Relaxed structures from a DFT study of Al(N(CH3)3) adsorbed on Rh(111)

They can include metastable forms and reference structures, such as a clean host or a free molecule. Learned potentials proposed many of the starting structures, and made any amorphous part.

A slab (AlC3H9NRh64), relaxed in rev-vdW-DF2 with the first 32 atoms held:
78
Lattice="10.7803 0 0 -5.3901 9.336 0 0 0 25" pbc="T T F"
Rh 0 1.556 6
Rh 2.695 1.556 6
Rh 5.39 1.556 6
Rh 8.085 1.556 6
Rh -1.347 3.89 6
Rh 1.347 3.89 6
Rh 4.043 3.89 6
Rh 6.738 3.89 6
Rh -2.695 6.224 6
Rh 0 6.224 6
Rh 2.695 6.224 6
Rh 5.39 6.224 6
Rh -4.043 8.558 6
Rh -1.348 8.558 6
Rh 1.348 8.558 6
Rh 4.043 8.558 6
Rh 1.347 0.778 8.2
Rh 4.043 0.778 8.2
Rh 6.738 0.778 8.2
Rh 9.433 0.778 8.2
Rh 0 3.112 8.2
Rh 2.695 3.112 8.2
Rh 5.39 3.112 8.2
Rh 8.085 3.112 8.2
Rh -1.347 5.446 8.2
Rh 1.347 5.446 8.2
Rh 4.043 5.446 8.2
Rh 6.738 5.446 8.2
Rh -2.695 7.78 8.2
Rh 0 7.78 8.2
Rh 2.695 7.78 8.2
Rh 5.39 7.78 8.2
Rh 2.685 0.001 10.375
Rh 5.389 0.001 10.376
Rh 1.342 2.337 10.371
Rh 4.037 2.342 10.375
Rh 6.732 2.337 10.372
Rh 9.427 2.336 10.367
Rh -0.004 4.672 10.367
Rh 2.698 4.672 10.367
Rh 5.378 4.67 10.363
Rh 8.078 4.672 10.368
Rh -1.353 7.006 10.372
Rh 1.347 7.011 10.364
Rh 4.036 7.006 10.391
Rh 6.729 7.011 10.363
Rh 2.687 9.332 10.364
Rh 5.388 9.331 10.367
Rh -0.004 1.571 12.541
Rh 2.689 1.56 12.539
Rh 5.38 1.565 12.541
Rh 8.071 1.572 12.54
Rh -1.355 3.894 12.532
Rh 1.333 3.886 12.541
Rh 4.034 3.887 12.546
Rh 6.731 3.882 12.541
Rh -2.691 6.234 12.541
Rh -0.021 6.228 12.54
Rh -4.044 8.567 12.546
Rh -1.36 8.562 12.541
Rh 1.325 8.571 12.544
Rh 2.602 6.185 12.565
Rh 5.471 6.177 12.56
Rh 4.03 8.658 12.564
Al 4.044 7.002 14.265
H 4.873 5.016 16.314
N 4.084 6.984 16.276
H 6.203 7.056 16.307
H 5.399 8.647 16.341
H 3.092 5.111 16.356
H 1.99 7.285 16.402
H 2.965 8.78 16.397
C 4.019 5.569 16.729
C 5.355 7.618 16.721
C 2.912 7.75 16.776
H 4.043 5.527 17.83
H 5.405 7.62 17.822
H 2.911 7.755 17.878

A slab (AlC3H9NRh64), relaxed in rev-vdW-DF2 with the first 32 atoms held:
78
Lattice="10.7803 0 0 -5.3901 9.336 0 0 0 25" pbc="T T F"
Rh 0 1.556 6
Rh 2.695 1.556 6
Rh 5.39 1.556 6
Rh 8.085 1.556 6
Rh -1.347 3.89 6
Rh 1.347 3.89 6
Rh 4.043 3.89 6
Rh 6.738 3.89 6
Rh -2.695 6.224 6
Rh 0 6.224 6
Rh 2.695 6.224 6
Rh 5.39 6.224 6
Rh -4.043 8.558 6
Rh -1.348 8.558 6
Rh 1.348 8.558 6
Rh 4.043 8.558 6
Rh 1.347 0.778 8.2
Rh 4.043 0.778 8.2
Rh 6.738 0.778 8.2
Rh 9.433 0.778 8.2
Rh 0 3.112 8.2
Rh 2.695 3.112 8.2
Rh 5.39 3.112 8.2
Rh 8.085 3.112 8.2
Rh -1.347 5.446 8.2
Rh 1.347 5.446 8.2
Rh 4.043 5.446 8.2
Rh 6.738 5.446 8.2
Rh -2.695 7.78 8.2
Rh 0 7.78 8.2
Rh 2.695 7.78 8.2
Rh 5.39 7.78 8.2
Rh 2.689 0.009 10.375
Rh 5.384 0.003 10.372
Rh 8.08 0.002 10.367
Rh 10.775 0.003 10.371
Rh 1.351 2.338 10.367
Rh 4.03 2.337 10.363
Rh 6.731 2.338 10.368
Rh 9.429 2.338 10.367
Rh -0.001 4.677 10.364
Rh 2.689 4.672 10.391
Rh 5.382 4.677 10.363
Rh 8.08 4.672 10.372
Rh -1.349 7.003 10.376
Rh 1.339 6.998 10.363
Rh 4.04 6.997 10.367
Rh 6.728 7.003 10.375
Rh 5.384 1.548 12.541
Rh -0.015 1.552 12.541
Rh 2.686 1.553 12.547
Rh 8.078 1.56 12.532
Rh -1.368 3.894 12.54
Rh 6.742 3.9 12.541
Rh -2.708 6.229 12.541
Rh -0.022 6.237 12.544
Rh 5.388 6.234 12.546
Rh -4.049 8.562 12.539
Rh -1.358 8.567 12.541
Rh 1.333 8.574 12.54
Rh 4.038 8.573 12.541
Rh 4.123 3.844 12.562
Rh 1.255 3.851 12.565
Rh 2.682 6.324 12.563
Al 2.696 4.669 14.266
N 2.702 4.7 16.277
H 4.811 4.908 16.347
H 1.469 6.424 16.319
H 3.906 6.445 16.318
H 1.827 2.772 16.389
H 3.611 2.788 16.391
H 0.59 4.872 16.354
C 1.474 5.406 16.73
C 3.92 5.426 16.727
C 2.714 3.297 16.769
H 1.45 5.443 17.832
H 3.946 5.462 17.829
H 2.713 3.287 17.871

A slab (AlC3H9NRh64), relaxed in rev-vdW-DF2 with the first 32 atoms held:
78
Lattice="10.7803 0 0 -5.3901 9.336 0 0 0 25" pbc="T T F"
Rh 0 1.556 6
Rh 2.695 1.556 6
Rh 5.39 1.556 6
Rh 8.085 1.556 6
Rh -1.347 3.89 6
Rh 1.347 3.89 6
Rh 4.043 3.89 6
Rh 6.738 3.89 6
Rh -2.695 6.224 6
Rh 0 6.224 6
Rh 2.695 6.224 6
Rh 5.39 6.224 6
Rh -4.043 8.558 6
Rh -1.348 8.558 6
Rh 1.348 8.558 6
Rh 4.043 8.558 6
Rh 1.347 0.778 8.2
Rh 4.043 0.778 8.2
Rh 6.738 0.778 8.2
Rh 9.433 0.778 8.2
Rh 0 3.112 8.2
Rh 2.695 3.112 8.2
Rh 5.39 3.112 8.2
Rh 8.085 3.112 8.2
Rh -1.347 5.446 8.2
Rh 1.347 5.446 8.2
Rh 4.043 5.446 8.2
Rh 6.738 5.446 8.2
Rh -2.695 7.78 8.2
Rh 0 7.78 8.2
Rh 2.695 7.78 8.2
Rh 5.39 7.78 8.2
Rh 0.003 0.003 10.365
Rh 2.683 0.004 10.364
Rh 5.383 0.004 10.368
Rh 8.081 0.004 10.367
Rh -1.349 2.343 10.362
Rh 1.342 2.337 10.391
Rh 4.034 2.343 10.363
Rh 6.732 2.337 10.372
Rh -2.696 4.669 10.376
Rh -0.007 4.664 10.365
Rh 2.693 4.663 10.367
Rh 5.38 4.668 10.375
Rh -4.048 7.01 10.375
Rh -1.353 7.005 10.372
Rh 1.342 7.004 10.367
Rh 4.037 7.005 10.371
Rh 5.394 1.565 12.541
Rh 8.065 1.56 12.54
Rh -1.37 3.902 12.544
Rh 4.042 3.9 12.547
Rh 6.725 3.894 12.541
Rh -2.705 6.233 12.542
Rh -0.014 6.24 12.54
Rh 2.691 6.239 12.541
Rh 5.384 6.228 12.539
Rh -1.354 8.549 12.541
Rh -4.052 8.555 12.546
Rh 1.341 8.562 12.532
Rh 4.028 8.554 12.541
Rh -0.094 1.517 12.558
Rh 2.774 1.51 12.565
Rh 1.335 3.989 12.567
Al 1.342 2.331 14.267
H 0.222 0.37 16.178
H -0.913 2.524 16.173
H 1.997 0.295 16.339
N 1.188 2.255 16.272
H 0.029 4.031 16.327
H 3.288 2.352 16.54
H 2.456 3.932 16.535
C 1.093 0.825 16.67
C -0.046 2.988 16.664
C 2.39 2.889 16.873
H 0.992 0.749 17.765
H -0.168 2.953 17.759
H 2.32 2.857 17.973

A slab (AlC3H9NRh64), relaxed in rev-vdW-DF2 with the first 32 atoms held:
78
Lattice="10.7803 0 0 -5.3901 9.336 0 0 0 25" pbc="T T F"
Rh 0 1.556 6
Rh 2.695 1.556 6
Rh 5.39 1.556 6
Rh 8.085 1.556 6
Rh -1.347 3.89 6
Rh 1.347 3.89 6
Rh 4.043 3.89 6
Rh 6.738 3.89 6
Rh -2.695 6.224 6
Rh 0 6.224 6
Rh 2.695 6.224 6
Rh 5.39 6.224 6
Rh -4.043 8.558 6
Rh -1.348 8.558 6
Rh 1.348 8.558 6
Rh 4.043 8.558 6
Rh 1.347 0.778 8.2
Rh 4.043 0.778 8.2
Rh 6.738 0.778 8.2
Rh 9.433 0.778 8.2
Rh 0 3.112 8.2
Rh 2.695 3.112 8.2
Rh 5.39 3.112 8.2
Rh 8.085 3.112 8.2
Rh -1.347 5.446 8.2
Rh 1.347 5.446 8.2
Rh 4.043 5.446 8.2
Rh 6.738 5.446 8.2
Rh -2.695 7.78 8.2
Rh 0 7.78 8.2
Rh 2.695 7.78 8.2
Rh 5.39 7.78 8.2
Rh 2.688 0.004 10.368
Rh 5.386 0.004 10.367
Rh 8.088 0.004 10.366
Rh 10.768 0.003 10.363
Rh 1.339 2.343 10.363
Rh 4.037 2.338 10.372
Rh 6.736 2.343 10.363
Rh 9.427 2.338 10.391
Rh -0.002 4.663 10.367
Rh 2.685 4.669 10.375
Rh 5.389 4.669 10.376
Rh 8.077 4.664 10.364
Rh -1.353 7.004 10.367
Rh 1.342 7.005 10.371
Rh 4.037 7.01 10.375
Rh 6.732 7.005 10.372
Rh 2.699 1.566 12.541
Rh 5.37 1.56 12.54
Rh 1.346 3.899 12.547
Rh 4.03 3.894 12.541
Rh 6.715 3.903 12.544
Rh -2.709 6.24 12.54
Rh -0.004 6.239 12.541
Rh 2.689 6.228 12.539
Rh 5.38 6.233 12.541
Rh -4.049 8.549 12.541
Rh -1.355 8.562 12.532
Rh 1.333 8.554 12.541
Rh 4.034 8.555 12.546
Rh 0.08 1.51 12.561
Rh 7.991 1.517 12.561
Rh -1.36 3.989 12.567
Al 9.431 2.33 14.265
H 8.492 0.333 16.248
H 10.275 0.322 16.285
N 9.395 2.252 16.275
H 7.285 2.448 16.316
H 0.724 2.423 16.4
H 8.183 3.987 16.405
H -0.159 3.973 16.453
C 9.378 0.82 16.678
C 8.166 2.943 16.747
C -0.168 2.929 16.795
H 9.355 0.743 17.778
H 8.117 2.908 17.848
H -0.163 2.894 17.897
